Relaxed surfaces of CuHf6N4 (Cmcm)

Miller indices refer to the conventional cell with roughly a = 3.3 Å, b = 10.9 Å, c = 16.9 Å. A slab's termination, or an adsorbate's site, needn't be the most stable one. Unless it was free, the lattice is the bulk crystal's, which may come from another functional.

A (110) slab (8 Cu, 48 Hf and 32 N atoms), relaxed in r2SCAN:
88
Lattice="5.6598 0 0 0 16.7969 0 0 0 27.2408" pbc="T T F"
Hf 5.608 2.43 7.608
Hf 5.608 5.969 7.608
N 0.815 0.549 7.923
N 0.815 7.849 7.923
Cu 2.951 12.598 8.212
Hf 1.746 9.7 8.301
Hf 1.746 15.496 8.301
Hf 3.224 4.199 8.487
N 3.836 2.026 8.633
N 3.836 6.373 8.633
Hf 4.757 8.416 9.087
Hf 4.757 16.779 9.087
Cu 0.782 4.199 9.197
N 0.064 10.427 9.267
N 0.064 14.768 9.267
Hf 0.687 12.598 9.407
Hf 1.97 1.43 9.76
Hf 1.97 6.968 9.76
N 2.764 9.048 10.076
N 2.764 16.147 10.076
Hf 3.856 11.029 10.262
Hf 3.856 14.166 10.262
Hf 4.733 2.617 10.662
Hf 4.733 5.781 10.662
N 0.012 0.641 10.96
N 0.012 7.758 10.96
Hf 0.927 9.769 11.261
Hf 0.927 15.426 11.261
Hf 2.183 4.199 11.502
Cu 2.119 12.598 11.607
N 2.838 2.036 11.764
N 2.838 6.362 11.764
Hf 3.734 8.416 12.018
Hf 3.734 16.78 12.018
N 4.729 10.418 12.347
N 4.729 14.777 12.347
Hf 5.34 12.598 12.477
Cu 5.463 4.199 12.665
Hf 0.966 1.368 12.921
Hf 0.966 7.03 12.921
N 1.896 9.051 13.211
N 1.896 16.145 13.211
Hf 2.925 10.974 13.519
Hf 2.925 14.222 13.519
Hf 3.706 2.575 13.722
Hf 3.706 5.823 13.722
N 4.734 0.652 14.03
N 4.734 7.746 14.03
Hf 0.004 9.767 14.32
Hf 0.004 15.429 14.32
Cu 1.167 12.598 14.576
Hf 1.291 4.199 14.764
N 1.902 2.02 14.894
N 1.902 6.379 14.894
Hf 2.896 0.017 15.223
Hf 2.896 8.381 15.223
N 3.793 10.435 15.476
N 3.793 14.761 15.476
Cu 4.511 4.199 15.634
Hf 4.447 12.598 15.739
Hf 0.044 1.371 15.98
Hf 0.044 7.028 15.98
N 0.958 9.039 16.28
N 0.958 16.156 16.28
Hf 1.897 11.016 16.579
Hf 1.897 14.179 16.579
Hf 2.774 2.631 16.978
Hf 2.774 5.768 16.978
N 3.866 0.65 17.165
N 3.866 7.749 17.165
Hf 4.661 9.829 17.48
Hf 4.661 15.366 17.48
Hf 0.284 4.199 17.834
N 0.906 2.028 17.974
N 0.906 6.37 17.974
Cu 0.188 12.598 18.044
Hf 1.873 0.018 18.154
Hf 1.873 8.381 18.154
N 2.794 10.424 18.608
N 2.794 14.771 18.608
Hf 3.406 12.598 18.754
Hf 4.885 1.301 18.94
Hf 4.885 7.097 18.94
Cu 3.679 4.199 19.029
N 0.155 8.948 19.318
N 0.155 16.248 19.318
Hf 1.022 10.828 19.633
Hf 1.022 14.367 19.633

A (027) slab (10 Cu, 60 Hf and 40 N atoms), relaxed in r2SCAN with the first 44 atoms held:
110
Lattice="3.2582 0 0 1.6291 41.4936 0 0 0 26.8207" pbc="T T F"
Hf 3.258 25.442 11.414
Hf 1.629 22.609 11.49
Cu 3.258 29.874 11.601
Hf 3.258 19.825 11.745
Cu 3.258 9.776 11.888
Hf 1.629 17.041 12
Hf 3.258 14.208 12.076
N 1.629 26.533 12.5
Hf 1.629 11.637 12.712
N 3.258 23.68 12.738
Hf 1.629 1.557 12.842
N 3.258 3.186 12.85
Hf 1.629 4.83 12.803
N 3.258 6.401 12.772
Hf 1.629 7.938 12.849
Hf 3.258 36.669 12.834
N 1.629 41.421 12.834
N 1.629 20.926 12.945
N 1.629 38.206 12.912
Hf 3.258 39.777 12.88
Hf 3.258 32.97 12.971
N 3.258 18.073 13.184
Hf 1.629 30.399 13.608
Hf 3.258 27.566 13.684
Cu 1.629 34.831 13.795
Hf 1.629 24.782 13.939
Cu 1.629 14.732 14.082
Hf 3.258 21.997 14.194
Hf 1.629 19.165 14.27
N 3.258 31.49 14.694
Hf 3.258 16.594 14.906
N 1.629 28.637 14.932
Hf 3.258 0.131 15.028
N 1.629 4.884 15.028
Hf 3.258 6.513 15.036
N 1.629 8.142 15.044
Hf 3.258 9.786 14.998
N 1.629 11.357 14.966
Hf 3.258 12.894 15.044
N 1.629 1.669 15.106
Hf 3.258 3.24 15.074
N 3.258 25.883 15.139
Hf 1.629 37.926 15.166
N 1.629 23.03 15.378
Cu 1.629 41.43 7.771
Hf 3.258 26.949 8.442
N 1.629 28.397 8.407
N 1.629 31.608 8.411
N 1.629 34.76 8.44
N 1.629 37.886 8.361
Hf 1.629 1.855 8.452
Hf 3.258 39.425 8.46
Hf 3.258 33.149 8.576
Hf 3.258 36.342 8.557
Hf 3.258 23.077 8.739
Hf 3.258 29.981 8.699
N 1.629 11.169 8.955
N 3.258 8.11 9.131
Hf 1.629 20.486 9.162
Cu 1.629 4.634 9.429
Hf 3.258 17.729 9.408
Cu 1.629 25.029 9.36
Hf 1.629 9.229 9.605
Hf 1.629 15 9.587
Hf 3.258 12.111 9.71
N 3.258 21.552 10.319
Hf 3.258 6.61 10.454
N 1.629 1.437 10.622
Hf 3.258 3.029 10.643
N 1.629 18.758 10.583
N 3.258 36.453 10.631
N 3.258 39.712 10.607
Hf 1.629 41.387 10.58
Hf 1.629 31.715 10.698
N 3.258 33.259 10.702
Hf 1.629 38.092 10.694
N 3.258 16.009 10.794
Hf 1.629 28.027 10.751
Hf 1.629 34.802 10.789
N 1.629 13.239 11.032
Hf 3.258 35.34 15.81
Hf 1.629 32.521 15.904
Hf 3.258 29.741 16.117
Cu 3.258 39.783 16.058
Cu 3.258 19.589 16.306
Hf 1.629 26.996 16.395
Hf 3.258 24.127 16.492
N 1.629 36.31 16.84
Hf 1.629 14.64 17.008
Hf 1.629 21.529 16.964
Hf 1.629 11.465 17.131
N 3.258 33.552 17.101
Hf 1.629 5.219 17.223
Hf 1.629 8.269 17.152
Hf 1.629 17.677 17.225
N 3.258 6.731 17.348
N 3.258 9.854 17.295
N 3.258 13.022 17.311
N 3.258 16.231 17.263
N 1.629 30.787 17.313
Hf 1.629 1.337 17.383
N 3.258 27.978 17.595
Cu 3.258 3.322 17.972
Hf 3.258 37.412 18.188
Hf 1.629 34.534 18.31
Hf 1.629 40.269 18.346
Hf 3.258 31.798 18.507
Hf 1.629 29.099 18.626
N 3.258 41.391 18.791
N 1.629 38.325 18.974

A (010) slab (4 Cu, 24 Hf and 16 N atoms), relaxed in r2SCAN:
44
Lattice="3.2582 0 0 0 16.7969 0 0 0 25.3056" pbc="T T F"
Hf 0 9.79 7.721
Hf 0 15.405 7.721
Cu 1.629 4.199 7.996
Hf 1.629 12.598 8.215
N 0 0.484 8.629
N 0 7.914 8.629
N 1.629 10.442 9.042
N 1.629 14.753 9.042
Hf 0 2.497 9.296
Hf 0 5.902 9.296
Hf 1.629 8.448 9.995
Hf 1.629 16.747 9.995
Hf 0 11.03 10.445
Hf 0 14.165 10.445
N 1.629 2.021 10.825
N 1.629 6.377 10.825
Hf 1.629 4.199 11.426
N 0 9.073 11.511
N 0 16.123 11.511
Cu 1.629 12.598 11.856
Hf 0 1.39 12.302
Hf 0 7.009 12.302
Hf 1.629 9.788 13.003
Hf 1.629 15.407 13.003
Cu 0 4.199 13.45
N 1.629 0.674 13.794
N 1.629 7.724 13.794
Hf 0 12.598 13.88
N 0 10.42 14.481
N 0 14.776 14.481
Hf 1.629 2.632 14.86
Hf 1.629 5.766 14.86
Hf 0 0.05 15.311
Hf 0 8.348 15.311
Hf 1.629 10.895 16.009
Hf 1.629 14.3 16.009
N 0 2.044 16.264
N 0 6.355 16.264
N 1.629 8.883 16.676
N 1.629 16.312 16.676
Hf 0 4.199 17.091
Cu 0 12.598 17.309
Hf 1.629 1.392 17.585
Hf 1.629 7.007 17.585
